Relaxed structures: amorphous Si37B34Y29 oxide

A learned potential made each cell by melting and quenching, and DFT then relaxed it at 0 K.

A cell of the glass, with its volume free (B13O64Si14Y11), relaxed in r2SCAN+rVV10:
102
Lattice="10.9089 0 0 0 10.9089 0 0 0 10.9089" pbc="T T T"
O 9.044 0.959 0.09
Y 10.631 8.225 0.151
Si 3.955 10.664 0.189
Si 5.73 3.768 0.417
O 2.501 7.911 0.359
O 0.159 10.588 0.399
Si 6.659 6.465 0.482
O 8.868 9.509 0.478
Si 1.184 0.928 0.574
O 7.063 2.911 0.849
O 10.881 4.55 0.805
B 9.613 10.759 0.854
O 4.335 3.084 0.959
O 5.784 5.236 1.114
O 2.235 4.152 1.164
O 7.008 7.599 1.503
O 3.619 9.898 1.602
B 3.369 3.712 1.74
O 9.868 6.739 1.7
Si 3.006 8.364 1.843
O 6.599 10.543 1.82
O 9.028 2.932 2.028
B 7.683 2.905 2.144
Si 10.882 5.56 2.1
O 1.417 1.187 2.156
O 9.538 10.837 2.3
O 3.926 7.368 2.632
O 1.259 6.455 2.712
O 1.64 8.855 2.661
Y 8.085 9.018 2.702
B 5.907 10.735 3.006
O 3.628 3.867 3.068
O 4.853 0.708 3.18
Y 10.28 1.684 3.315
O 6.977 2.883 3.265
O 10.832 4.413 3.332
B 1.035 7.765 3.47
Y 2.721 0.088 3.699
O 10.591 8.062 3.863
Y 3.317 5.845 4.093
O 6.383 9.982 4.058
Y 5.154 2.715 4.303
O 1.814 7.571 4.662
O 0.895 0.967 4.817
O 8.321 7.726 4.761
O 8.84 1.002 4.909
Si 0.205 4.552 4.941
O 3.545 1.466 5.242
Si 9.873 7.376 5.155
B 7.684 1.186 5.329
O 4.96 4.721 5.322
O 3.55 9.473 5.28
O 10.749 3.007 5.431
O 1.726 4.787 5.424
O 10.134 5.778 5.37
B 0.749 1.947 5.742
O 6.496 1.315 5.781
B 7.307 7.669 5.777
Si 2.721 8.206 5.862
O 6.835 6.407 5.971
O 3.503 6.839 6.21
Y 5.46 10.215 6.262
O 6.95 8.755 6.413
Si 5.941 5.203 6.515
O 10.189 8.101 6.559
Si 3.134 1.735 6.774
O 1.499 1.996 6.879
O 6.849 3.946 7.008
O 1.789 8.674 7.083
O 3.737 3.152 7.305
Y 2.642 5.038 7.514
O 3.823 0.649 7.742
Si 0.432 8.035 7.706
O 5.066 5.697 7.848
O 0.72 6.375 7.964
B 7.723 3.98 8.095
O 4.842 8.408 8.092
O 8.208 5.292 8.356
O 6.151 10.284 8.711
O 8.185 2.945 8.791
Si 4.837 6.957 8.839
B 5.135 9.461 8.981
O 0.131 8.775 9.059
B 0.171 5.842 9.225
O 3.288 6.64 9.339
Y 4.027 2.33 9.426
O 0.134 4.421 9.352
B 8.618 5.847 9.513
O 2.502 3.901 9.582
O 9.815 6.509 9.595
O 5.622 3.699 9.749
O 5.848 7.047 10.073
O 4.321 9.452 10.091
O 1.137 6.371 10.317
B 2.36 6.964 10.298
Y 7.145 0.012 10.657
O 2.594 0.595 10.699
Y 9.296 3.093 10.652
Si 1.25 3.952 10.68
O 7.924 5.65 10.687
O 5.088 0.844 10.842
O 0.662 2.321 10.776

A cell of the glass, with its volume free (B13O64Si14Y11), relaxed in r2SCAN+rVV10:
102
Lattice="10.8466 0 0 0 10.8466 0 0 0 10.8466" pbc="T T T"
O 6.469 6.839 0.037
Y 7.311 4.868 0.302
O 5.094 3.807 0.416
B 10.347 4.241 0.408
O 8.193 9.909 0.521
O 10.789 10.037 0.941
Si 1.317 10.825 0.913
O 5.167 1.442 0.978
O 0.064 3.12 1.038
O 9.5 5.039 1.089
Si 2.656 8.285 1.095
O 2.615 9.919 1.377
B 5.393 2.795 1.452
O 4.05 7.663 1.603
O 2.585 3.528 1.746
Si 9.363 9.718 1.719
O 6.868 3.154 1.805
O 1.465 7.65 1.987
O 9.304 8.141 1.975
O 1.443 1.143 2.058
Si 1.212 2.781 2.093
O 7.277 5.953 2.364
O 4.7 3.066 2.676
O 9.223 0.008 2.839
B 3.503 3.672 2.78
B 4.648 7.759 2.839
Y 9.428 6.278 3.106
B 6.26 5.799 3.206
B 1.343 7.969 3.322
Si 7.294 3.529 3.357
O 5.133 6.539 3.385
O 8.842 3.899 3.526
Y 3.328 0.061 3.566
O 0.763 3.026 3.636
O 4.703 8.866 3.553
O 5.54 0.462 3.726
O 3.122 4.352 3.902
O 1.786 9.082 3.911
Y 9.619 1.778 3.954
O 0.714 6.914 4.023
O 6.291 4.666 4.054
O 7.266 2.112 4.161
B 6.274 1.207 4.545
O 2.861 1.965 4.673
B 1.535 6.182 4.923
O 8.936 7.42 4.855
Si 1.928 3.403 5.025
O 1.063 4.959 5.273
O 2.675 6.783 5.361
Y 4.469 5.313 5.495
Y 5.771 9.528 5.452
O 3.731 10.325 5.63
O 0.871 0.088 5.727
O 6.169 0.988 5.894
O 8.076 9.725 5.937
O 9.445 1.374 6.049
O 5.754 7.319 6.097
Si 8.997 8.391 6.108
O 0.839 2.716 6.21
Y 2.056 9.096 6.183
O 2.981 3.854 6.335
Si 0.16 1.273 6.525
Y 4.011 1.703 6.604
O 5.416 3.524 6.63
O 10.507 8.604 6.813
O 7.126 5.325 6.997
Si 6.828 6.881 7.213
Y 7.797 0.684 7.433
O 8.247 7.643 7.379
Si 6.621 3.909 7.628
O 5.69 10.224 7.738
Y 1.495 4.659 7.84
O 10.269 5.267 7.778
O 2.73 0.713 7.984
O 7.675 2.783 7.951
O 2.227 6.776 8.045
O 0.099 1.084 8.164
B 0.028 8.668 8.194
O 3.831 8.831 8.299
O 1.13 9.549 8.347
B 4.786 9.808 8.634
Si 1.414 0.29 8.733
O 6.293 7.385 8.679
B 9.776 5.143 8.991
O 5.904 4.43 9.065
Si 3.132 7.551 9.088
O 8.408 10.061 9.051
O 3.135 4.035 9.235
O 10.394 7.991 9.201
O 4.897 2.045 9.281
O 8.591 5.641 9.501
Si 4.576 3.632 9.705
O 4.327 6.669 9.772
B 5.65 6.922 9.821
Y 8.402 7.871 9.799
O 10.616 4.378 9.909
O 4.791 10.309 9.956
O 7.081 0.827 10.105
B 7.934 10.588 10.199
O 1.55 0.588 10.311
Si 5.451 0.912 10.329
O 2.335 8.077 10.402

A cell of the glass, with its volume free (B13O64Si14Y11), relaxed in r2SCAN+rVV10:
102
Lattice="10.968 0 0 0 10.968 0 0 0 10.968" pbc="T T T"
O 10.388 8.859 0.343
O 5.816 10.594 0.319
Si 8.935 8.266 0.423
B 3.367 2.249 0.466
O 7.725 9.296 0.578
B 0.298 4.089 1.012
B 2.363 9.968 1.065
O 0.227 0.771 1.318
O 10.276 3.127 1.292
O 3.483 10.704 1.297
O 6.888 2.904 1.381
Y 0.634 7.488 1.473
O 4.966 8.444 1.637
Si 4.954 10.045 1.592
O 2.901 2.558 1.653
O 2.563 6.238 1.663
O 7.925 5.273 1.849
O 9.157 7.289 1.804
O 0.629 4.973 2.048
O 1.826 9.194 2.038
Si 10.582 1.811 2.328
B 2.003 5.261 2.437
B 8.775 6.131 2.423
Si 6.913 4.126 2.463
O 5.488 4.791 2.784
Y 4.393 6.734 2.778
O 5.421 10.728 2.983
O 9.158 1.502 3.1
O 2.586 4.766 3.527
O 0.423 2.514 3.56
O 9.367 5.813 3.649
Y 2.617 2.571 3.807
O 0.379 7.57 3.77
O 7.455 3.692 3.93
O 3.006 0.313 4.195
Si 4.624 0.488 4.182
O 4.858 2.091 4.167
O 10.534 10.57 4.247
O 3.588 8.079 4.341
Y 1.521 9.564 4.282
Si 9.27 0.525 4.479
Y 9.53 3.521 4.503
Si 10.223 6.867 4.644
O 7.835 10.724 4.66
Y 5.466 4.109 5.069
O 5.061 6.378 5.057
B 4.327 7.499 5.332
O 9.063 7.81 5.252
O 5.233 10.726 5.54
O 9.198 1.668 5.666
O 10.787 5.857 5.808
Si 6.83 10.557 5.887
O 3.484 3.435 6.031
O 1.657 8.84 6.257
O 6.88 8.954 6.345
O 1.601 2.045 6.374
O 9.299 4.184 6.568
O 4.219 8.057 6.65
Si 8.357 8.293 6.621
O 0.208 0.158 6.836
B 10.239 5.122 6.843
B 2.495 3.036 6.86
O 6.354 3.346 6.887
B 1.13 1.046 7.198
Si 2.619 7.983 7.163
O 9.209 9.492 7.235
O 6.9 0.414 7.269
O 2.21 6.493 7.485
O 8.236 7.015 7.58
Y 8.163 2.234 7.719
Y 5.06 9.842 8.044
Si 10.342 10.305 8.022
O 2.475 3.387 8.164
O 10.668 5.198 8.178
Y 4.813 2.978 8.29
O 1.551 0.932 8.532
O 3.951 0.841 8.591
O 2.9 8.842 8.605
O 0.316 9.217 8.739
B 9.689 4.389 8.863
O 9.732 0.476 8.977
Si 7.86 6.444 9.045
O 9.873 3.08 9.052
O 6.242 6.394 9.135
B 2.77 1.133 9.186
O 8.471 4.936 9.153
O 4.293 5.028 9.244
Y 2.033 5.349 9.227
O 6.509 9.294 9.438
O 6.717 2.546 9.544
Si 1.57 8.796 9.645
B 5.483 5.434 9.754
O 8.601 7.242 10.198
Y 0.108 1.691 10.31
O 1.491 7.311 10.269
O 2.51 1.679 10.433
B 6.704 9.709 10.705
O 1.915 9.949 10.719
O 0.844 4.102 10.761
O 6.031 4.76 10.823
O 4.602 2.558 10.878
Si 6.142 3.117 10.937

A cell of the glass, with its volume free (B13O64Si14Y11), relaxed in r2SCAN+rVV10:
102
Lattice="10.9056 0 0 0 10.9056 0 0 0 10.9056" pbc="T T T"
O 0.793 3.535 0.327
O 8.118 6.863 0.405
O 7.631 0.586 0.53
O 3.782 8.216 0.55
B 0.925 2.174 0.708
Si 9.686 7.364 0.67
O 9.81 8.919 0.661
O 4.406 0.274 0.839
O 2.483 5.257 0.804
O 5.238 5.506 0.759
O 2.087 9.918 0.831
O 10.693 1.469 0.889
O 2.173 1.697 0.887
Si 5.475 3.943 1.031
O 6.527 9.465 1.028
B 1.429 4.504 1.063
O 7.117 3.667 1.176
B 2.607 8.612 1.208
Si 2.93 0.365 1.454
B 7.171 10.562 1.452
O 9.242 4.154 1.808
Y 5.995 7.479 1.792
B 7.886 4.536 1.911
O 10.072 6.704 2.114
O 2.007 7.844 2.103
O 4.801 3.494 2.437
O 0.818 4.719 2.388
Si 10.182 5.206 2.641
O 7.514 5.59 2.602
O 7.38 10.827 2.788
O 2.924 0.332 3.042
Y 2.537 6.077 3.166
O 5.154 5.956 3.461
O 4.777 8.617 3.508
O 7.619 8.264 3.61
Si 4.95 4.354 3.831
Si 7.78 9.836 4.051
Y 4.675 10.845 4.125
O 9.728 5.165 4.209
O 6.348 3.861 4.589
O 3.576 4.416 4.629
Y 7.176 6.385 4.647
B 4.409 7.89 4.597
O 9.262 10.304 4.591
O 3.18 7.372 4.835
O 5.349 1.755 5.227
O 1.294 5.38 5.178
O 6.714 10.268 5.172
B 6.335 2.662 5.381
Si 10.664 5.614 5.482
O 10.476 7.233 5.59
O 5.4 7.595 5.605
O 0.408 9.391 5.976
B 0.495 8.06 6.142
Si 9.929 10.247 6.072
O 4.176 10.181 6.164
O 7.31 2.445 6.32
Y 3.165 5.769 6.431
O 7.94 6.814 6.591
O 10.393 0.733 6.757
O 9.996 4.838 6.762
O 5.376 4.876 6.831
O 2.152 0.747 6.956
O 1.468 7.568 7.021
B 5.266 7.886 6.993
O 8.775 9.477 6.973
Y 6.31 0.358 7.077
O 0.765 2.96 7.411
Si 7.903 8.184 7.443
O 6.307 8.689 7.495
Si 3.347 10.692 7.455
Si 0.781 1.323 7.634
O 4.308 7.349 7.747
Y 7.592 4.109 7.778
B 4.761 4.264 7.87
Si 10.763 4.113 8.051
O 5.373 3.084 8.296
O 4.509 0.379 8.417
Si 1.555 8.434 8.445
O 3.641 4.773 8.459
O 2.809 9.461 8.455
O 0.772 5.279 8.727
O 0.187 9.08 8.825
O 9.526 3.669 8.965
O 8.279 7.821 8.97
O 0.82 1.046 9.184
O 6.97 5.471 9.291
O 6.902 10.634 9.255
O 7.17 2.584 9.544
O 1.822 7.188 9.54
B 5.848 2.838 9.58
B 0.706 6.301 9.633
O 9.093 0.618 9.667
Si 7.287 6.912 9.886
B 7.856 0.241 10.04
Y 3.968 6.334 10.051
O 5.87 7.63 10.221
Y 5.008 9.851 10.198
O 10.608 6.472 10.509
Y 10.9 10.459 10.524
O 5.047 3.042 10.669
Y 9.007 2.565 10.846
